Relaxed crystal structures

V2Te2O9 (Fdd2), relaxed in r2SCAN+rVV10:
{"group": "Fdd2", "cell": {"a": 6.741, "b": 27.869, "c": 7.125}, "sites": [["V", "16b", 0.0478, 0.1598, 0], ["Te", "16b", 0.0606, 0.2031, 0.4564], ["O", "8a", 0, 0, 0.1198], ["O", "16b", -0.0017, 0.0966, 0.2059], ["O", "16b", 0.0272, 0.3043, 0.708], ["O", "16b", 0.0351, 0.1075, 0.8242], ["O", "16b", 0.1029, 0.2032, 0.8611]]}

LiVO3 (P21/c), relaxed in r2SCAN+rVV10:
{"group": "P2_1/c", "cell": {"a": 5.741, "b": 8.442, "c": 9.599, "beta": 101.95}, "sites": [["Li", "4e", 0.194, 0.2371, -0.0057], ["Li", "4e", 0.2562, 0.5834, 0.0024], ["V", "4e", 0.0308, 0.5657, 0.2974], ["V", "4e", 0.4812, 0.6274, 0.7253], ["O", "4e", 0.0398, 0.0898, 0.3774], ["O", "4e", 0.0645, 0.7628, 0.881], ["O", "4e", 0.2131, -0.0223, 0.1466], ["O", "4e", 0.2771, 0.0685, 0.8565], ["O", "4e", 0.4325, 0.6878, 0.1809], ["O", "4e", 0.4458, 0.1229, 0.5983]]}

ErVO4 (I41/a), relaxed in r2SCAN+rVV10:
{"group": "I4_1/a", "origin": 2, "cell": {"a": 4.975, "c": 11.013}, "sites": [["Er", "4a", 0, 0.25, 0.125], ["V", "4b", 0, 0.25, 0.625], ["O", "16f", 0.1487, 0.0052, 0.2936]]}
